Relaxed structures: P-4m2 Ga2AsP(100) [zincblende (110)] on Cm ScAl3N4(010) [wurtzite (11-20)]

5 cells of Ga2AsP(100) on 2 of ScAl3N4(010), with [001] along [001]; the film is strained by +3.4% and +0.5% in the plane and −0.6% along its normal. The learned potential PET-MAD placed the film on the substrate, for up to three pairs of terminations. DFT then relaxed up to 6 Å on each side of the interface, with the rest of the substrate held and the rest of the film rigid, and the same atoms of each slab alone.

The strained slab of P-4m2 Ga2AsP(100) [zincblende (110)] alone (30 As, 60 Ga and 30 P atoms), relaxed in r2SCAN+rVV10:
120
Lattice="5.592 0 0 0.0007 20.2223 0 0 0 35.84" pbc="T T F"
P 4.196 4.021 7.041
P 4.196 8.067 7.041
P 4.197 12.112 7.039
P 4.197 16.155 7.039
P 4.197 20.198 7.04
Ga 3.092 1.998 7.57
Ga 3.093 6.044 7.57
Ga 3.092 10.09 7.57
Ga 3.092 14.133 7.568
Ga 3.092 18.176 7.569
As 1.228 1.999 9.1
Ga 5.408 4.021 9.076
As 1.228 6.044 9.1
Ga 5.408 8.066 9.077
As 1.228 10.088 9.1
Ga 5.407 12.111 9.076
As 1.228 14.133 9.099
Ga 5.407 16.155 9.075
As 1.228 18.177 9.099
Ga 5.408 20.199 9.076
Ga 2.725 1.996 11.062
P 4.056 4.019 11.056
Ga 2.726 6.041 11.062
P 4.056 8.063 11.056
Ga 2.726 10.086 11.062
P 4.057 12.108 11.056
Ga 2.726 14.13 11.061
P 4.057 16.152 11.056
Ga 2.726 18.174 11.061
P 4.057 20.196 11.056
As 1.246 1.997 13
Ga 5.42 4.023 12.999
As 1.246 6.041 13
Ga 5.421 8.068 12.999
As 1.246 10.086 13
Ga 5.421 12.112 12.999
As 1.246 14.13 13
Ga 5.421 16.157 12.999
As 1.246 18.175 13
Ga 5.421 20.201 12.999
Ga 2.714 1.974 14.945
P 4.042 4.002 14.943
Ga 2.714 6.018 14.945
P 4.042 8.046 14.943
Ga 2.714 10.063 14.945
P 4.042 12.091 14.943
Ga 2.714 14.107 14.945
P 4.042 16.135 14.943
Ga 2.714 18.152 14.945
P 4.042 20.18 14.943
As 1.246 1.997 16.889
Ga 5.42 4.023 16.888
As 1.246 6.041 16.889
Ga 5.421 8.068 16.888
As 1.246 10.086 16.889
Ga 5.421 12.112 16.888
As 1.246 14.13 16.889
Ga 5.421 16.157 16.888
As 1.246 18.175 16.889
Ga 5.421 20.201 16.888
Ga 2.714 1.974 18.833
P 4.042 4.002 18.831
Ga 2.714 6.018 18.833
P 4.042 8.046 18.831
Ga 2.714 10.063 18.833
P 4.042 12.091 18.831
Ga 2.714 14.107 18.833
P 4.042 16.135 18.831
Ga 2.714 18.152 18.833
P 4.042 20.18 18.831
As 1.246 1.997 20.777
Ga 5.42 4.023 20.776
As 1.246 6.041 20.777
Ga 5.421 8.068 20.776
As 1.246 10.086 20.777
Ga 5.421 12.112 20.776
As 1.246 14.13 20.777
Ga 5.421 16.157 20.776
As 1.246 18.175 20.777
Ga 5.421 20.201 20.776
Ga 2.714 1.974 22.721
P 4.042 4.002 22.72
Ga 2.714 6.018 22.721
P 4.042 8.046 22.72
Ga 2.714 10.063 22.721
P 4.042 12.091 22.72
Ga 2.714 14.107 22.721
P 4.042 16.135 22.72
Ga 2.714 18.152 22.721
P 4.042 20.18 22.72
Ga 5.44 3.998 24.641
Ga 5.441 8.043 24.641
Ga 5.441 12.087 24.641
Ga 5.441 16.132 24.641
Ga 5.441 20.176 24.641
As 1.278 1.977 24.689
As 1.279 6.021 24.689
As 1.279 10.066 24.689
As 1.279 14.11 24.689
As 1.279 18.154 24.689
P 4.034 3.996 26.582
P 4.034 8.041 26.582
P 4.034 12.085 26.582
P 4.034 16.13 26.582
P 4.034 20.174 26.582
Ga 2.708 1.974 26.712
Ga 2.708 6.018 26.712
Ga 2.708 10.063 26.712
Ga 2.708 14.107 26.712
Ga 2.709 18.152 26.712
Ga 0.237 3.998 28.093
Ga 0.237 8.042 28.093
Ga 0.237 12.087 28.093
Ga 0.237 16.131 28.093
Ga 0.237 20.175 28.093
As 1.396 1.976 28.804
As 1.396 6.021 28.804
As 1.396 10.065 28.804
As 1.396 14.11 28.804
As 1.396 18.154 28.804

The interface (72 Al, 30 As, 60 Ga, 96 N, 30 P and 24 Sc atoms), relaxed in r2SCAN+rVV10:
312
Lattice="5.592 0 0 0.0007 20.2223 0 0 0 56" pbc="T T F"
Sc 2.716 4.989 7.398
Sc 2.717 15.1 7.398
N 4.553 9.406 7.479
N 4.553 19.517 7.479
N 4.642 4.471 7.682
N 4.642 14.582 7.682
Al 3.014 0.13 7.849
N 2.857 1.934 7.764
N 2.779 6.927 7.759
Al 3.014 10.241 7.849
N 2.858 12.045 7.764
N 2.779 17.038 7.759
Al 4.407 7.66 7.883
Al 4.408 17.771 7.883
Al 4.484 2.709 7.976
Al 4.484 12.82 7.976
N 1.727 4.414 9.093
Sc 0.026 10.06 9.074
N 1.728 14.525 9.093
Sc 0.026 20.172 9.074
Al 1.829 2.548 9.219
Al 5.574 5.096 9.172
N 0.002 7.06 9.227
Al 1.869 7.601 9.215
N 2.005 9.515 9.212
Al 1.83 12.659 9.219
Al 5.574 15.207 9.172
N 0.002 17.171 9.227
Al 1.869 17.712 9.215
N 2.005 19.626 9.212
N 0.006 2.033 9.27
N 0.006 12.145 9.27
Al 2.841 0.035 10.819
N 2.82 2.008 10.823
N 4.776 4.523 10.816
Sc 2.772 5.04 10.751
N 2.784 7.117 10.838
Al 4.636 7.603 10.844
N 4.581 9.48 10.751
Al 2.841 10.146 10.819
N 2.82 12.119 10.823
N 4.776 14.634 10.816
Sc 2.773 15.152 10.751
N 2.784 17.228 10.838
Al 4.636 17.714 10.844
N 4.581 19.592 10.751
Al 4.686 2.615 10.86
Al 4.686 12.726 10.86
Sc 0.001 -0.002 12.405
N 0.002 2.079 12.405
Al 1.863 2.544 12.405
N 1.758 4.414 12.405
Al 0.037 5.108 12.405
N 0.039 7.068 12.405
Al 1.907 7.681 12.405
N 1.998 9.583 12.405
Sc 0.002 10.11 12.405
N 0.003 12.19 12.405
Al 1.863 12.656 12.405
N 1.758 14.525 12.405
Al 0.037 15.219 12.405
N 0.04 17.179 12.405
Al 1.907 17.792 12.405
N 1.998 19.694 12.405
Al 2.833 0.052 14.005
N 2.835 2.012 14.005
Al 4.702 2.625 14.005
N 4.794 4.527 14.005
Sc 2.797 5.054 14.005
N 2.799 7.134 14.005
Al 4.659 7.6 14.005
N 4.554 9.47 14.005
Al 2.833 10.163 14.005
N 2.835 12.123 14.005
Al 4.703 12.736 14.005
N 4.794 14.639 14.005
Sc 2.798 15.165 14.005
N 2.799 17.245 14.005
Al 4.659 17.711 14.005
N 4.555 19.581 14.005
Sc 0.001 -0.002 15.606
N 0.002 2.079 15.606
Al 1.863 2.544 15.606
N 1.758 4.414 15.606
Al 0.037 5.108 15.606
N 0.039 7.068 15.606
Al 1.907 7.681 15.606
N 1.998 9.583 15.606
Sc 0.002 10.11 15.606
N 0.003 12.19 15.606
Al 1.863 12.656 15.606
N 1.758 14.525 15.606
Al 0.037 15.219 15.606
N 0.04 17.179 15.606
Al 1.907 17.792 15.606
N 1.998 19.694 15.606
Al 2.833 0.052 17.207
N 2.835 2.012 17.207
Al 4.702 2.625 17.207
N 4.794 4.527 17.207
Sc 2.797 5.054 17.207
N 2.799 7.134 17.207
Al 4.659 7.6 17.207
N 4.554 9.47 17.207
Al 2.833 10.163 17.207
N 2.835 12.123 17.207
Al 4.703 12.736 17.207
N 4.794 14.639 17.207
Sc 2.798 15.165 17.207
N 2.799 17.245 17.207
Al 4.659 17.711 17.207
N 4.555 19.581 17.207
Sc 0.001 -0.002 18.808
N 0.002 2.079 18.808
Al 1.863 2.544 18.808
N 1.758 4.414 18.808
Al 0.037 5.108 18.808
N 0.039 7.068 18.808
Al 1.907 7.681 18.808
N 1.998 9.583 18.808
Sc 0.002 10.11 18.808
N 0.003 12.19 18.808
Al 1.863 12.656 18.808
N 1.758 14.525 18.808
Al 0.037 15.219 18.808
N 0.04 17.179 18.808
Al 1.907 17.792 18.808
N 1.998 19.694 18.808
Al 2.84 0.035 20.427
N 2.821 2 20.397
Al 4.683 2.607 20.369
N 4.765 4.506 20.384
Sc 2.78 5.034 20.445
N 2.812 7.107 20.351
Al 4.653 7.615 20.367
N 4.568 9.496 20.448
Al 2.828 10.154 20.414
N 2.829 12.138 20.383
Al 4.687 12.749 20.35
N 4.782 14.66 20.422
N 2.814 17.223 20.405
Al 4.678 17.71 20.417
Sc 2.777 15.147 20.474
N 4.586 19.59 20.467
N 5.574 2.056 21.918
N 0.041 7.018 21.887
Al 1.878 7.631 21.897
N 5.588 12.213 21.875
Al 1.837 12.652 21.931
Al 1.828 2.53 21.963
Al 0.005 5.084 21.975
N 1.945 9.53 21.989
N 0.069 17.156 22.002
Al 1.942 17.752 22
N 1.738 4.399 22.088
Sc 5.566 10.141 22.113
Al 0.023 15.193 22.057
N 2.003 19.664 22.054
Sc 5.586 20.212 22.135
N 1.788 14.533 22.187
N 2.848 7.005 23.413
Al 4.69 2.598 23.521
Al 4.67 7.528 23.459
N 2.836 12.001 23.469
Al 4.649 12.632 23.473
N 2.839 2.021 23.554
N 4.704 4.497 23.573
N 4.472 9.347 23.635
Al 2.784 10.053 23.603
N 2.91 17.176 23.607
Al 4.748 17.649 23.647
Al 2.813 0.077 23.651
N 4.721 14.529 23.65
Sc 2.716 4.983 23.759
N 4.533 19.52 23.771
Sc 2.741 15.104 23.905
N 0.051 11.687 24.668
N 0.117 1.833 24.815
Al 1.856 7.589 24.839
Al 1.631 12.414 24.78
N 0.169 7.038 24.871
Al 1.722 2.561 24.997
N 0.347 16.9 24.972
Al 1.854 17.892 24.953
Al 5.514 5.267 25.071
N 1.9 9.381 25.198
Al 0.054 15.104 25.2
N 1.855 19.728 25.245
Sc 5.414 9.863 25.339
Sc 5.429 0.035 25.431
N 1.484 4.363 25.429
N 1.621 14.077 25.546
As 3.539 6.512 26.894
As 3.557 2.51 26.969
Ga 2.411 0.296 27.093
Ga 2.42 9.07 27.088
As 3.697 11.086 27.129
Ga 2.15 4.542 27.241
Ga 2.341 13.285 27.244
As 4.093 14.897 27.205
As 3.929 18.667 27.161
Ga 2.7 16.751 27.718
P 0.859 0.566 28.948
Ga 5.011 2.556 28.948
Ga 5.002 6.719 28.868
P 0.812 8.766 28.885
P 0.669 4.631 29.046
Ga 5.146 10.87 29.034
P 0.979 12.838 29.121
P 0.987 16.803 29.242
Ga 5.233 18.776 29.194
Ga 5.313 14.804 29.261
Ga 2.175 4.68 30.928
As 3.637 6.708 30.931
Ga 2.192 8.715 30.911
Ga 2.217 0.658 30.959
As 3.638 2.65 30.972
As 3.695 10.722 30.999
As 3.693 14.787 31.049
As 3.679 18.867 31.043
Ga 2.319 12.741 31.055
Ga 2.365 16.828 31.143
P 0.876 0.636 32.944
Ga 5.14 2.664 32.945
P 0.876 4.681 32.944
Ga 5.14 6.709 32.945
P 0.876 8.725 32.944
Ga 5.14 10.753 32.945
P 0.876 12.77 32.944
Ga 5.14 14.798 32.945
P 0.876 16.814 32.944
Ga 5.141 18.842 32.945
Ga 2.255 0.615 34.889
As 3.672 2.641 34.889
Ga 2.255 4.659 34.889
As 3.672 6.686 34.889
Ga 2.255 8.704 34.889
As 3.672 10.73 34.889
Ga 2.255 12.748 34.889
As 3.672 14.775 34.889
Ga 2.255 16.793 34.889
As 3.672 18.819 34.889
P 0.876 0.636 36.832
Ga 5.14 2.664 36.834
P 0.876 4.681 36.832
Ga 5.14 6.709 36.834
P 0.876 8.725 36.832
Ga 5.14 10.753 36.834
P 0.876 12.77 36.832
Ga 5.14 14.798 36.834
P 0.876 16.814 36.832
Ga 5.141 18.842 36.834
Ga 2.255 0.615 38.777
As 3.672 2.641 38.778
Ga 2.255 4.659 38.777
As 3.672 6.686 38.778
Ga 2.255 8.704 38.777
As 3.672 10.73 38.778
Ga 2.255 12.748 38.777
As 3.672 14.775 38.778
Ga 2.255 16.793 38.777
As 3.672 18.819 38.778
P 0.876 0.636 40.721
Ga 5.14 2.664 40.722
P 0.876 4.681 40.721
Ga 5.14 6.709 40.722
P 0.876 8.725 40.721
Ga 5.14 10.753 40.722
P 0.876 12.77 40.721
Ga 5.14 14.798 40.722
P 0.876 16.814 40.721
Ga 5.141 18.842 40.722
Ga 2.255 0.615 42.665
As 3.672 2.641 42.666
Ga 2.255 4.659 42.665
As 3.672 6.686 42.666
Ga 2.255 8.704 42.665
As 3.672 10.73 42.666
Ga 2.255 12.748 42.665
As 3.672 14.775 42.666
Ga 2.255 16.793 42.665
As 3.672 18.819 42.666
P 0.893 0.627 44.608
Ga 5.148 2.65 44.604
P 0.893 4.672 44.608
Ga 5.148 6.694 44.604
P 0.893 8.716 44.608
Ga 5.149 10.739 44.604
P 0.893 12.761 44.608
Ga 5.149 14.783 44.604
P 0.894 16.805 44.608
Ga 5.149 18.828 44.604
Ga 2.248 0.63 46.593
As 3.657 2.652 46.564
Ga 2.249 4.675 46.593
As 3.657 6.696 46.564
Ga 2.249 8.719 46.593
As 3.658 10.741 46.564
Ga 2.249 12.764 46.593
As 3.658 14.785 46.564
Ga 2.249 16.808 46.593
As 3.658 18.829 46.564
Ga 5.509 2.65 48.108
Ga 5.509 6.695 48.108
Ga 5.509 10.739 48.108
Ga 5.509 14.784 48.108
Ga 5.51 18.828 48.108
P 1.032 0.629 48.629
P 1.032 4.673 48.629
P 1.032 8.718 48.629
P 1.032 12.762 48.629
P 1.033 16.807 48.629

The strained slab of P-4m2 Ga2AsP(100) [zincblende (110)] alone (30 As, 60 Ga and 30 P atoms), relaxed in r2SCAN+rVV10:
120
Lattice="5.592 0 0 0.0007 20.2223 0 0 0 35.84" pbc="T T F"
As 3.848 2.676 7.04
As 3.848 6.72 7.039
As 3.849 10.764 7.039
As 3.848 14.808 7.04
As 3.848 18.853 7.04
Ga 2.695 0.653 7.761
Ga 2.695 4.698 7.761
Ga 2.696 8.743 7.761
Ga 2.696 12.786 7.761
Ga 2.696 16.831 7.761
Ga 5.162 2.675 9.132
Ga 5.162 6.72 9.132
Ga 5.162 10.764 9.131
Ga 5.162 14.808 9.132
Ga 5.162 18.853 9.132
P 0.895 0.653 9.255
P 0.896 4.697 9.255
P 0.896 8.741 9.255
P 0.896 12.786 9.255
P 0.896 16.83 9.255
As 3.723 2.673 11.147
As 3.724 6.717 11.147
As 3.724 10.762 11.146
As 3.724 14.806 11.147
As 3.724 18.851 11.147
Ga 2.294 0.65 11.201
Ga 2.294 4.695 11.201
Ga 2.295 8.739 11.201
Ga 2.295 12.783 11.201
Ga 2.295 16.828 11.201
P 0.903 0.651 13.118
Ga 5.167 2.679 13.12
P 0.903 4.695 13.118
Ga 5.167 6.723 13.12
P 0.903 8.74 13.118
Ga 5.167 10.768 13.12
P 0.903 12.784 13.118
Ga 5.167 14.812 13.12
P 0.904 16.829 13.118
Ga 5.168 18.857 13.12
Ga 2.282 0.63 15.063
As 3.699 2.656 15.064
Ga 2.282 4.674 15.063
As 3.699 6.7 15.064
Ga 2.282 8.719 15.063
As 3.699 10.745 15.064
Ga 2.282 12.763 15.063
As 3.7 14.789 15.064
Ga 2.282 16.808 15.063
As 3.7 18.834 15.064
P 0.903 0.651 17.006
Ga 5.167 2.679 17.008
P 0.903 4.695 17.006
Ga 5.167 6.723 17.008
P 0.903 8.74 17.006
Ga 5.167 10.768 17.008
P 0.903 12.784 17.006
Ga 5.167 14.812 17.008
P 0.904 16.829 17.006
Ga 5.168 18.857 17.008
Ga 2.282 0.63 18.951
As 3.699 2.656 18.952
Ga 2.282 4.674 18.951
As 3.699 6.7 18.952
Ga 2.282 8.719 18.951
As 3.699 10.745 18.952
Ga 2.282 12.763 18.951
As 3.7 14.789 18.952
Ga 2.282 16.808 18.951
As 3.7 18.834 18.952
P 0.903 0.651 20.895
Ga 5.167 2.679 20.896
P 0.903 4.695 20.895
Ga 5.167 6.723 20.896
P 0.903 8.74 20.895
Ga 5.167 10.768 20.896
P 0.903 12.784 20.895
Ga 5.167 14.812 20.896
P 0.904 16.829 20.895
Ga 5.168 18.857 20.896
Ga 2.282 0.63 22.84
As 3.699 2.656 22.84
Ga 2.282 4.674 22.84
As 3.699 6.7 22.84
Ga 2.282 8.719 22.84
As 3.699 10.745 22.84
Ga 2.282 12.763 22.84
As 3.7 14.789 22.84
Ga 2.282 16.808 22.84
As 3.7 18.834 22.84
P 0.92 0.642 24.782
Ga 5.175 2.664 24.778
P 0.92 4.686 24.782
Ga 5.176 6.709 24.778
P 0.92 8.731 24.782
Ga 5.176 10.753 24.778
P 0.921 12.775 24.782
Ga 5.176 14.798 24.778
P 0.921 16.82 24.782
Ga 5.176 18.842 24.778
As 3.684 2.666 26.739
As 3.684 6.711 26.739
As 3.685 10.755 26.739
As 3.685 14.8 26.739
As 3.685 18.844 26.739
Ga 2.276 0.645 26.767
Ga 2.276 4.689 26.767
Ga 2.276 8.734 26.767
Ga 2.276 12.778 26.767
Ga 2.276 16.823 26.767
Ga 5.536 2.665 28.282
Ga 5.536 6.709 28.282
Ga 5.537 10.754 28.282
Ga 5.537 14.798 28.282
Ga 5.537 18.843 28.282
P 1.059 0.644 28.803
P 1.059 4.688 28.803
P 1.059 8.733 28.803
P 1.06 12.777 28.803
P 1.06 16.822 28.803
